Relaxed structures from a DFT study of these cases:
- HfCl4 adsorbed on a full inhibitor layer of ethanol (bound by EtOH → C2H5O* + ½ H2; 4.2 per nm²) on bare Pt(111)
- the reaction [C2H4O]H* + HfCl4 → [C2H4O]HfCl3* + HCl at a full inhibitor layer of ethanol (bound by EtOH → C2H5O* + ½ H2; 4.2 per nm²) on bare Pt(111)
- HfCl4 adsorbed on a full inhibitor layer of ethanol (bound by EtOH → C2H5O* + ½ H2; 4.2 per nm²), less one molecule per cell, on bare Pt(111)
- the reaction HfCl4 → HfCl3* + Cl* at a full inhibitor layer of ethanol (bound by EtOH → C2H5O* + ½ H2; 4.2 per nm²), less one molecule per cell, on bare Pt(111)

They can include metastable forms and reference structures, such as a clean host or a free molecule. Learned potentials proposed many of the starting structures, and made any amorphous part.

A slab (C12Cl4H30HfO6Pt100), relaxed in r2SCAN+rVV10 with the first 50 atoms held:
153
Lattice="13.878 0 0 -6.939 12.0187 0 0 0 25" pbc="T T F"
Pt 0 1.602 6
Pt 2.776 1.602 6
Pt 5.551 1.602 6
Pt 8.327 1.602 6
Pt 11.102 1.602 6
Pt -1.388 4.006 6
Pt 1.388 4.006 6
Pt 4.163 4.006 6
Pt 6.939 4.006 6
Pt 9.715 4.006 6
Pt -2.776 6.41 6
Pt 0 6.41 6
Pt 2.776 6.41 6
Pt 5.551 6.41 6
Pt 8.327 6.41 6
Pt -4.163 8.814 6
Pt -1.388 8.814 6
Pt 1.388 8.814 6
Pt 4.163 8.814 6
Pt 6.939 8.814 6
Pt -5.551 11.217 6
Pt -2.776 11.217 6
Pt 0 11.217 6
Pt 2.776 11.217 6
Pt 5.551 11.217 6
Pt 1.388 0.801 8.266
Pt 4.163 0.801 8.266
Pt 6.939 0.801 8.266
Pt 9.715 0.801 8.266
Pt 12.49 0.801 8.266
Pt 0 3.205 8.266
Pt 2.776 3.205 8.266
Pt 5.551 3.205 8.266
Pt 8.327 3.205 8.266
Pt 11.102 3.205 8.266
Pt -1.388 5.609 8.266
Pt 1.388 5.609 8.266
Pt 4.163 5.609 8.266
Pt 6.939 5.609 8.266
Pt 9.715 5.609 8.266
Pt -2.776 8.012 8.266
Pt 0 8.012 8.266
Pt 2.776 8.012 8.266
Pt 5.551 8.012 8.266
Pt 8.327 8.012 8.266
Pt -4.163 10.416 8.266
Pt -1.388 10.416 8.266
Pt 1.388 10.416 8.266
Pt 4.163 10.416 8.266
Pt 6.939 10.416 8.266
Pt 0.01 0.015 10.531
Pt 5.536 0.025 10.519
Pt 8.342 0.004 10.489
Pt -1.35 2.393 10.528
Pt 1.395 2.402 10.53
Pt 4.174 2.399 10.543
Pt 6.923 2.397 10.527
Pt 9.73 2.427 10.517
Pt 0.012 4.81 10.492
Pt 2.799 4.822 10.538
Pt 5.575 4.797 10.488
Pt 8.356 4.794 10.541
Pt 11.103 4.798 10.523
Pt -4.155 7.217 10.503
Pt -1.377 7.23 10.535
Pt 1.416 7.191 10.515
Pt 4.172 7.198 10.516
Pt 6.963 7.226 10.528
Pt -2.754 9.611 10.539
Pt -0.01 9.6 10.501
Pt 2.806 9.619 10.525
Pt 8.315 9.614 10.532
Pt -4.163 12.014 10.5
Pt 4.168 12.011 10.519
Pt 5.562 9.587 10.587
Pt 8.342 1.637 12.749
Pt 5.616 6.37 12.738
Pt 1.378 8.812 12.726
Pt -0.006 11.22 12.693
Pt 2.781 1.609 12.783
Pt 11.135 1.626 12.756
Pt -1.351 4.028 12.762
Pt 1.432 4.015 12.78
Pt 4.185 4.009 12.786
Pt 6.972 4.012 12.788
Pt -2.761 6.405 12.768
Pt 0.021 6.4 12.766
Pt 8.372 6.4 12.792
Pt -4.143 8.811 12.784
Pt 4.218 8.798 12.841
Pt -5.518 11.22 12.789
Pt -2.787 11.219 12.793
Pt 2.774 11.236 12.829
Pt 5.598 11.235 12.781
Pt 0.014 1.626 13.01
Pt 5.575 1.614 12.985
Pt 9.758 3.997 13.026
Pt 2.807 6.436 12.954
Pt -1.387 8.81 13.009
Pt 6.989 8.815 13.029
H 0.637 9.332 14.734
H -1.406 11.569 14.819
C 2.999 6.998 14.937
C 5.731 1.504 15.023
O 3.843 8.148 14.985
C -0.052 1.577 15.112
C 10.011 3.928 15.093
H 6.655 6.792 15.068
C 7.129 8.682 15.095
C -1.29 8.858 15.054
H 10.912 4.53 15.237
H 2.001 7.348 15.21
H 8.195 8.476 15.246
H 0.767 0.883 15.318
H 6.593 2.099 15.319
H 4.764 7.871 15.258
Cl 2.515 11.337 15.29
O 6.099 0.129 15.382
H 1.13 3.354 15.392
H -0.59 6.842 15.428
H -2.075 9.529 15.406
O 12.659 0.976 15.52
H 3.638 1.268 15.516
H 11.929 1.627 15.531
O 10.345 2.637 15.525
H -0.614 3.64 15.465
H 4.455 5.508 15.529
H -2.344 7.068 15.537
O -0.018 9.511 15.468
H 4.239 2.933 15.566
H 7.905 3.967 15.61
H 8.695 5.549 15.557
O 6.37 7.579 15.571
H 5.645 10.187 15.589
H 7.319 10.751 15.56
H 9.546 2.099 15.652
C 0.179 2.934 15.73
C 4.493 1.894 15.788
C 8.831 4.502 15.837
H 2.77 5.079 15.837
C 3.486 5.901 15.845
C -1.376 7.529 15.757
C 6.676 9.912 15.824
H 0.201 2.823 16.821
H -1.29 7.686 16.838
H 4.683 1.788 16.862
H 9.017 4.437 16.915
H 3.571 6.284 16.869
H 6.749 9.739 16.904
Hf 0.485 11.113 16.858
Cl 7.865 1.293 17.637
Cl -1.518 10.605 18.001
Cl 1.868 9.814 18.232

A slab (C12Cl4H30HfO6Pt100), relaxed in r2SCAN+rVV10 with the first 50 atoms held:
153
Lattice="13.878 0 0 -6.939 12.0187 0 0 0 25" pbc="T T F"
Pt 0 1.602 6
Pt 2.776 1.602 6
Pt 5.551 1.602 6
Pt 8.327 1.602 6
Pt 11.102 1.602 6
Pt -1.388 4.006 6
Pt 1.388 4.006 6
Pt 4.163 4.006 6
Pt 6.939 4.006 6
Pt 9.715 4.006 6
Pt -2.776 6.41 6
Pt 0 6.41 6
Pt 2.776 6.41 6
Pt 5.551 6.41 6
Pt 8.327 6.41 6
Pt -4.163 8.814 6
Pt -1.388 8.814 6
Pt 1.388 8.814 6
Pt 4.163 8.814 6
Pt 6.939 8.814 6
Pt -5.551 11.217 6
Pt -2.776 11.217 6
Pt 0 11.217 6
Pt 2.776 11.217 6
Pt 5.551 11.217 6
Pt 1.388 0.801 8.266
Pt 4.163 0.801 8.266
Pt 6.939 0.801 8.266
Pt 9.715 0.801 8.266
Pt 12.49 0.801 8.266
Pt 0 3.205 8.266
Pt 2.776 3.205 8.266
Pt 5.551 3.205 8.266
Pt 8.327 3.205 8.266
Pt 11.102 3.205 8.266
Pt -1.388 5.609 8.266
Pt 1.388 5.609 8.266
Pt 4.163 5.609 8.266
Pt 6.939 5.609 8.266
Pt 9.715 5.609 8.266
Pt -2.776 8.012 8.266
Pt 0 8.012 8.266
Pt 2.776 8.012 8.266
Pt 5.551 8.012 8.266
Pt 8.327 8.012 8.266
Pt -4.163 10.416 8.266
Pt -1.388 10.416 8.266
Pt 1.388 10.416 8.266
Pt 4.163 10.416 8.266
Pt 6.939 10.416 8.266
Pt 0.011 0.016 10.529
Pt 5.536 0.026 10.521
Pt 8.342 0.006 10.488
Pt -1.351 2.397 10.523
Pt 1.394 2.402 10.537
Pt 4.179 2.4 10.546
Pt 6.927 2.402 10.521
Pt 9.732 2.435 10.516
Pt -2.771 4.802 10.532
Pt 0.009 4.808 10.498
Pt 2.796 4.82 10.537
Pt 5.572 4.802 10.487
Pt 8.356 4.805 10.536
Pt -4.156 7.224 10.504
Pt -1.378 7.232 10.534
Pt 1.413 7.191 10.514
Pt 4.167 7.2 10.516
Pt 6.96 7.232 10.529
Pt -2.754 9.615 10.542
Pt -0.011 9.603 10.5
Pt 2.804 9.623 10.523
Pt 8.314 9.62 10.535
Pt -4.161 12.015 10.501
Pt 4.169 12.015 10.515
Pt 5.559 9.589 10.583
Pt 8.35 1.643 12.742
Pt 5.608 6.38 12.739
Pt 1.38 8.815 12.722
Pt -0.002 11.221 12.694
Pt 2.793 1.614 12.781
Pt 11.125 1.628 12.752
Pt -1.35 4.027 12.779
Pt 1.432 4.015 12.79
Pt 4.184 4.012 12.788
Pt 6.966 4.023 12.776
Pt -2.764 6.419 12.77
Pt 0.019 6.404 12.766
Pt 8.364 6.42 12.791
Pt -4.147 8.826 12.787
Pt 4.214 8.803 12.838
Pt -5.523 11.236 12.794
Pt -2.785 11.228 12.802
Pt 2.777 11.237 12.83
Pt 5.592 11.244 12.776
Pt 0.01 1.626 13.002
Pt 5.594 1.616 12.99
Pt 9.742 4.018 13.014
Pt 2.803 6.437 12.952
Pt -1.386 8.816 13.007
Pt 6.98 8.833 13.029
H 0.656 9.327 14.724
C 2.979 6.99 14.938
H -1.413 11.593 14.863
C 5.869 1.515 15.017
O 3.817 8.141 14.998
C -0.207 1.736 15.094
C 9.901 4.002 15.085
H 6.658 6.832 15.075
C 7.105 8.727 15.095
C -1.27 8.851 15.052
H 1.976 7.333 15.204
H 13.07 0.839 15.285
H 6.791 2.045 15.251
H 10.757 4.659 15.267
H 4.737 7.868 15.269
H 8.173 8.547 15.258
Cl 2.531 11.38 15.3
O 6.153 0.124 15.384
H 12.023 2.693 15.42
O -0.891 2.88 15.439
H -0.577 6.825 15.403
H -2.054 9.52 15.411
H 1.692 0.821 15.501
H 9.584 2.093 15.52
H 1.715 2.597 15.505
O 10.308 2.739 15.547
H 7.77 3.946 15.514
H 4.441 5.513 15.538
H 8.506 5.555 15.53
H -2.326 7.063 15.538
O 0.002 9.502 15.462
H 7.243 10.806 15.541
H 3.818 1.412 15.649
H 4.49 3.046 15.585
O 6.364 7.614 15.578
H 5.579 10.184 15.586
C -1.353 7.517 15.746
C 1.131 1.715 15.776
C 4.711 2.007 15.839
C 8.667 4.507 15.791
H 2.754 5.055 15.807
C 3.46 5.886 15.841
C 6.623 9.953 15.819
H -1.25 7.665 16.826
H 0.972 1.724 16.861
H 4.965 1.938 16.902
H 8.814 4.421 16.874
H 3.52 6.256 16.872
H 6.706 9.79 16.9
Hf 0.509 11.085 16.874
Cl 7.884 1.236 17.717
Cl -1.51 10.577 17.987
Cl 1.891 9.739 18.205

A slab (C12Cl4H30HfO6Pt100), relaxed in r2SCAN+rVV10 with the first 50 atoms held:
153
Lattice="13.878 0 0 -6.939 12.0187 0 0 0 25" pbc="T T F"
Pt 0 1.602 6
Pt 2.776 1.602 6
Pt 5.551 1.602 6
Pt 8.327 1.602 6
Pt 11.102 1.602 6
Pt -1.388 4.006 6
Pt 1.388 4.006 6
Pt 4.163 4.006 6
Pt 6.939 4.006 6
Pt 9.715 4.006 6
Pt -2.776 6.41 6
Pt 0 6.41 6
Pt 2.776 6.41 6
Pt 5.551 6.41 6
Pt 8.327 6.41 6
Pt -4.163 8.814 6
Pt -1.388 8.814 6
Pt 1.388 8.814 6
Pt 4.163 8.814 6
Pt 6.939 8.814 6
Pt -5.551 11.217 6
Pt -2.776 11.217 6
Pt 0 11.217 6
Pt 2.776 11.217 6
Pt 5.551 11.217 6
Pt 1.388 0.801 8.266
Pt 4.163 0.801 8.266
Pt 6.939 0.801 8.266
Pt 9.715 0.801 8.266
Pt 12.49 0.801 8.266
Pt 0 3.205 8.266
Pt 2.776 3.205 8.266
Pt 5.551 3.205 8.266
Pt 8.327 3.205 8.266
Pt 11.102 3.205 8.266
Pt -1.388 5.609 8.266
Pt 1.388 5.609 8.266
Pt 4.163 5.609 8.266
Pt 6.939 5.609 8.266
Pt 9.715 5.609 8.266
Pt -2.776 8.012 8.266
Pt 0 8.012 8.266
Pt 2.776 8.012 8.266
Pt 5.551 8.012 8.266
Pt 8.327 8.012 8.266
Pt -4.163 10.416 8.266
Pt -1.388 10.416 8.266
Pt 1.388 10.416 8.266
Pt 4.163 10.416 8.266
Pt 6.939 10.416 8.266
Pt 5.553 0.009 10.51
Pt 13.871 0.004 10.521
Pt -1.352 2.397 10.51
Pt 1.377 2.391 10.519
Pt 4.165 2.37 10.518
Pt 6.918 2.386 10.52
Pt 9.727 2.423 10.511
Pt -2.77 4.802 10.512
Pt 0.009 4.843 10.518
Pt 2.786 4.822 10.525
Pt 5.564 4.802 10.477
Pt 8.351 4.786 10.519
Pt -4.148 7.21 10.477
Pt 6.939 7.218 10.518
Pt -2.74 9.599 10.501
Pt 0.023 9.588 10.522
Pt 8.295 9.606 10.51
Pt -4.179 11.999 10.482
Pt 1.407 12.015 10.494
Pt 4.169 11.996 10.511
Pt -1.335 7.237 10.592
Pt 4.124 7.197 10.602
Pt 2.791 9.608 10.562
Pt 5.539 9.553 10.581
Pt 1.417 7.177 10.66
Pt 8.323 1.647 12.744
Pt 11.117 1.629 12.729
Pt 1.402 3.941 12.738
Pt 4.191 3.917 12.711
Pt -1.379 4.003 12.746
Pt 5.603 6.358 12.75
Pt 8.353 6.391 12.742
Pt -4.156 8.808 12.726
Pt -2.818 11.234 12.735
Pt -0.013 11.222 12.721
Pt 2.759 1.569 12.776
Pt 6.966 3.997 12.767
Pt -2.78 6.412 12.752
Pt -5.546 11.201 12.776
Pt 2.779 11.248 12.834
Pt 5.587 11.193 12.759
Pt 4.208 8.758 12.919
Pt 1.399 8.85 12.854
Pt -0.032 1.583 13.005
Pt 5.574 1.565 13.008
Pt 9.742 4.02 13.016
Pt 0.012 6.405 12.965
Pt 6.99 8.793 13.028
Pt -1.416 8.868 13.006
Pt 2.837 6.266 13.214
H 4.984 4.432 14.993
H 8.491 8.406 15.012
C -1.588 9.381 14.977
H -1.799 10.452 15
C -0.285 1.438 15.07
C 5.725 1.49 15.1
C 9.944 4.057 15.115
H 2.428 4.611 15.136
C 3.088 5.479 15.147
H 7.04 6.741 15.104
C 7.416 8.611 15.071
Cl 2.503 11.687 15.149
H 11.901 0.45 15.157
H 11.001 4.342 15.205
H 7.35 0.413 15.332
H 0.238 0.502 15.278
H 6.323 2.39 15.293
Hf 1.434 8.004 15.276
Cl 3.894 8.771 15.274
O 12.24 1.321 15.431
H 3.786 2.372 15.429
H 9.174 6.049 15.367
Cl -0.266 6.171 15.41
O 6.392 0.35 15.518
H 3.814 0.608 15.545
H 10.467 2.238 15.473
H -3.597 8.964 15.485
H 1.365 2.693 15.574
O 9.695 2.811 15.628
H -0.196 3.531 15.566
H 7.975 4.748 15.613
C 4.473 5.143 15.646
O 6.753 7.519 15.612
O -0.267 9.272 15.616
H -6.047 10.631 15.56
H 5.08 6.047 15.713
H -2.54 7.552 15.695
C 4.374 1.519 15.768
C 0.306 2.597 15.816
C 9.016 5.046 15.768
C -2.605 8.634 15.801
H 6.118 10.196 15.78
C 7.146 9.845 15.881
O 2.514 6.334 16.183
H -0.266 9.676 16.5
H 4.386 4.693 16.645
H 3.227 6.711 16.722
H 9.213 5.057 16.846
H 4.516 1.586 16.853
H 0.2 2.422 16.893
H -2.487 8.891 16.862
H 7.33 9.621 16.938
Cl 1.647 8.756 17.607

A slab (C12Cl4H30HfO6Pt100), relaxed in r2SCAN+rVV10 with the first 50 atoms held:
153
Lattice="13.878 0 0 -6.939 12.0187 0 0 0 25" pbc="T T F"
Pt 0 1.602 6
Pt 2.776 1.602 6
Pt 5.551 1.602 6
Pt 8.327 1.602 6
Pt 11.102 1.602 6
Pt -1.388 4.006 6
Pt 1.388 4.006 6
Pt 4.163 4.006 6
Pt 6.939 4.006 6
Pt 9.715 4.006 6
Pt -2.776 6.41 6
Pt 0 6.41 6
Pt 2.776 6.41 6
Pt 5.551 6.41 6
Pt 8.327 6.41 6
Pt -4.163 8.814 6
Pt -1.388 8.814 6
Pt 1.388 8.814 6
Pt 4.163 8.814 6
Pt 6.939 8.814 6
Pt -5.551 11.217 6
Pt -2.776 11.217 6
Pt 0 11.217 6
Pt 2.776 11.217 6
Pt 5.551 11.217 6
Pt 1.388 0.801 8.266
Pt 4.163 0.801 8.266
Pt 6.939 0.801 8.266
Pt 9.715 0.801 8.266
Pt 12.49 0.801 8.266
Pt 0 3.205 8.266
Pt 2.776 3.205 8.266
Pt 5.551 3.205 8.266
Pt 8.327 3.205 8.266
Pt 11.102 3.205 8.266
Pt -1.388 5.609 8.266
Pt 1.388 5.609 8.266
Pt 4.163 5.609 8.266
Pt 6.939 5.609 8.266
Pt 9.715 5.609 8.266
Pt -2.776 8.012 8.266
Pt 0 8.012 8.266
Pt 2.776 8.012 8.266
Pt 5.551 8.012 8.266
Pt 8.327 8.012 8.266
Pt -4.163 10.416 8.266
Pt -1.388 10.416 8.266
Pt 1.388 10.416 8.266
Pt 4.163 10.416 8.266
Pt 6.939 10.416 8.266
Pt 5.556 0.002 10.509
Pt 13.874 0.003 10.521
Pt -1.347 2.397 10.51
Pt 1.381 2.39 10.515
Pt 4.166 2.368 10.514
Pt 6.913 2.384 10.508
Pt 9.731 2.417 10.501
Pt -2.768 4.799 10.514
Pt 0.009 4.842 10.518
Pt 2.785 4.824 10.523
Pt 5.559 4.809 10.475
Pt 8.351 4.787 10.512
Pt -4.145 7.207 10.478
Pt 6.937 7.219 10.516
Pt -2.737 9.593 10.501
Pt 0.026 9.58 10.526
Pt 8.295 9.602 10.512
Pt -4.177 11.994 10.48
Pt 1.409 12.006 10.49
Pt 4.176 11.996 10.506
Pt -1.333 7.231 10.595
Pt 4.123 7.202 10.611
Pt 2.791 9.61 10.569
Pt 5.542 9.554 10.587
Pt 1.417 7.178 10.667
Pt 8.318 1.638 12.718
Pt 11.129 1.629 12.727
Pt 1.402 3.938 12.732
Pt 4.193 3.908 12.705
Pt 6.958 3.992 12.749
Pt 8.352 6.385 12.737
Pt -4.153 8.801 12.728
Pt -2.813 11.222 12.73
Pt -0.004 11.208 12.723
Pt 2.763 1.562 12.772
Pt -1.383 3.999 12.752
Pt -2.779 6.399 12.758
Pt 5.606 6.362 12.76
Pt -5.543 11.194 12.773
Pt 2.791 11.248 12.837
Pt 5.596 11.196 12.763
Pt 1.404 8.844 12.872
Pt 4.214 8.768 12.925
Pt 5.577 1.549 12.998
Pt -0.021 1.582 13.006
Pt 9.723 4.004 12.986
Pt 0.014 6.398 12.976
Pt 7.005 8.772 13.043
Pt -1.412 8.855 13.008
Pt 2.841 6.263 13.213
H 4.857 4.214 14.985
C -1.592 9.377 14.974
H -1.782 10.451 14.993
C 5.757 1.443 15.088
C -0.241 1.459 15.088
C 9.738 3.927 15.093
H 2.396 4.607 15.131
C 3.092 5.447 15.132
H 8.415 8.153 15.099
C 7.403 8.558 15.09
Cl 2.662 11.844 15.177
H 0.108 0.439 15.261
H 7.413 0.413 15.302
H 11.805 0.803 15.268
H 6.334 2.353 15.292
H 10.805 3.744 15.265
Hf 1.385 7.93 15.273
Cl 3.842 8.855 15.299
H 9.417 2.028 15.369
Cl -0.281 6.102 15.448
H 9.819 6.053 15.37
H -3.612 8.916 15.42
H -5.815 10.572 15.414
O 6.459 0.311 15.48
H 3.873 0.498 15.525
O 12.311 1.609 15.474
H 3.803 2.262 15.463
H 1.637 2.384 15.519
O 8.962 2.876 15.535
H 8.182 5.371 15.473
H 0.249 3.495 15.578
C 4.464 5.027 15.602
H 5.194 5.836 15.557
O -0.28 9.239 15.624
C 9.234 5.199 15.714
O 6.6 7.578 15.651
H 6.329 10.332 15.72
C 4.415 1.415 15.77
C 0.59 2.484 15.804
H -2.505 7.567 15.755
H 5.707 7.952 15.751
C -2.622 8.647 15.795
C 7.318 9.879 15.817
O 2.558 6.322 16.172
H -0.28 9.621 16.518
H 4.386 4.66 16.635
H 3.279 6.702 16.695
H 9.328 5.119 16.804
H -2.558 8.968 16.844
H 4.565 1.455 16.856
H 0.496 2.324 16.885
H 7.523 9.712 16.881
Cl 1.605 8.685 17.612

A slab (C12H30O6Pt100), relaxed in r2SCAN+rVV10 with the first 50 atoms held:
148
Lattice="13.878 0 0 -6.939 12.0187 0 0 0 25" pbc="T T F"
Pt 0 1.602 6
Pt 2.776 1.602 6
Pt 5.551 1.602 6
Pt 8.327 1.602 6
Pt 11.102 1.602 6
Pt -1.388 4.006 6
Pt 1.388 4.006 6
Pt 4.163 4.006 6
Pt 6.939 4.006 6
Pt 9.715 4.006 6
Pt -2.776 6.41 6
Pt 0 6.41 6
Pt 2.776 6.41 6
Pt 5.551 6.41 6
Pt 8.327 6.41 6
Pt -4.163 8.814 6
Pt -1.388 8.814 6
Pt 1.388 8.814 6
Pt 4.163 8.814 6
Pt 6.939 8.814 6
Pt -5.551 11.217 6
Pt -2.776 11.217 6
Pt 0 11.217 6
Pt 2.776 11.217 6
Pt 5.551 11.217 6
Pt 1.388 0.801 8.266
Pt 4.163 0.801 8.266
Pt 6.939 0.801 8.266
Pt 9.715 0.801 8.266
Pt 12.49 0.801 8.266
Pt 0 3.205 8.266
Pt 2.776 3.205 8.266
Pt 5.551 3.205 8.266
Pt 8.327 3.205 8.266
Pt 11.102 3.205 8.266
Pt -1.388 5.609 8.266
Pt 1.388 5.609 8.266
Pt 4.163 5.609 8.266
Pt 6.939 5.609 8.266
Pt 9.715 5.609 8.266
Pt -2.776 8.012 8.266
Pt 0 8.012 8.266
Pt 2.776 8.012 8.266
Pt 5.551 8.012 8.266
Pt 8.327 8.012 8.266
Pt -4.163 10.416 8.266
Pt -1.388 10.416 8.266
Pt 1.388 10.416 8.266
Pt 4.163 10.416 8.266
Pt 6.939 10.416 8.266
Pt 0 0.021 10.547
Pt 5.543 0.016 10.532
Pt 8.327 0.002 10.493
Pt -1.366 2.402 10.532
Pt 1.378 2.397 10.532
Pt 4.168 2.39 10.538
Pt 6.918 2.389 10.538
Pt 9.715 2.423 10.517
Pt 0 4.815 10.496
Pt 2.784 4.811 10.526
Pt 5.561 4.799 10.495
Pt 8.339 4.791 10.537
Pt 11.09 4.8 10.524
Pt -4.163 7.211 10.5
Pt -1.38 7.229 10.532
Pt 1.409 7.196 10.543
Pt 4.151 7.194 10.531
Pt 6.94 7.223 10.523
Pt -2.765 9.606 10.531
Pt -0.015 9.6 10.526
Pt 2.772 9.61 10.492
Pt 5.571 9.608 10.529
Pt 8.308 9.608 10.537
Pt -4.171 12.008 10.498
Pt 4.174 12.015 10.495
Pt 11.089 1.604 12.748
Pt 2.756 1.604 12.78
Pt 8.329 1.606 12.775
Pt -1.391 4.032 12.766
Pt 1.4 4.013 12.771
Pt 4.162 3.985 12.777
Pt 6.936 4 12.782
Pt -2.782 6.417 12.772
Pt -0.003 6.411 12.78
Pt 5.561 6.386 12.759
Pt 8.332 6.406 12.769
Pt -4.169 8.806 12.777
Pt 1.388 8.81 12.784
Pt 4.162 8.816 12.75
Pt -5.56 11.217 12.778
Pt -2.798 11.209 12.771
Pt 0 11.208 12.755
Pt 2.772 11.22 12.771
Pt 5.542 11.216 12.807
Pt -0.028 1.627 13.005
Pt 5.55 1.575 13.01
Pt 9.716 4.001 13.012
Pt 2.788 6.409 13.005
Pt -1.387 8.821 13.016
Pt 6.923 8.796 13.001
H 12.142 0.437 15.008
C 5.668 1.498 15.084
C -0.194 1.61 15.074
C 9.857 3.976 15.108
C 2.781 6.511 15.105
C 6.771 8.64 15.06
C -1.442 8.972 15.118
H 7.495 0.831 15.175
H 10.85 4.424 15.242
H -2.386 9.519 15.242
H 5.303 9.915 15.153
H 0.499 0.799 15.33
H 6.015 2.512 15.318
H 1.757 6.193 15.319
H 6.844 7.57 15.272
H 10.684 2.258 15.445
H 3.676 4.569 15.403
H 8.804 5.825 15.413
H -2.313 7.026 15.416
H -0.483 10.641 15.424
H 4.025 0.165 15.488
O 6.621 0.555 15.505
O 12.373 1.265 15.473
H 3.589 1.879 15.466
H 1.193 3.192 15.495
H -0.501 3.708 15.458
H 7.78 4.382 15.523
H 4.83 5.907 15.459
H -0.542 7.066 15.541
O 2.897 7.823 15.501
H 3.839 8.092 15.5
H -5.039 9.031 15.491
O 5.48 9.022 15.499
H 7.824 10.477 15.518
O 9.816 2.682 15.588
O -0.363 9.684 15.58
C 3.814 5.603 15.73
C 4.365 1.169 15.76
C 0.174 2.899 15.756
C 8.767 4.789 15.757
C -1.461 7.613 15.765
C 7.855 9.415 15.772
H 4.501 1.211 16.847
H 0.104 2.766 16.842
H 8.908 4.762 16.844
H 3.71 5.655 16.82
H -1.528 7.743 16.852
H 7.719 9.305 16.855
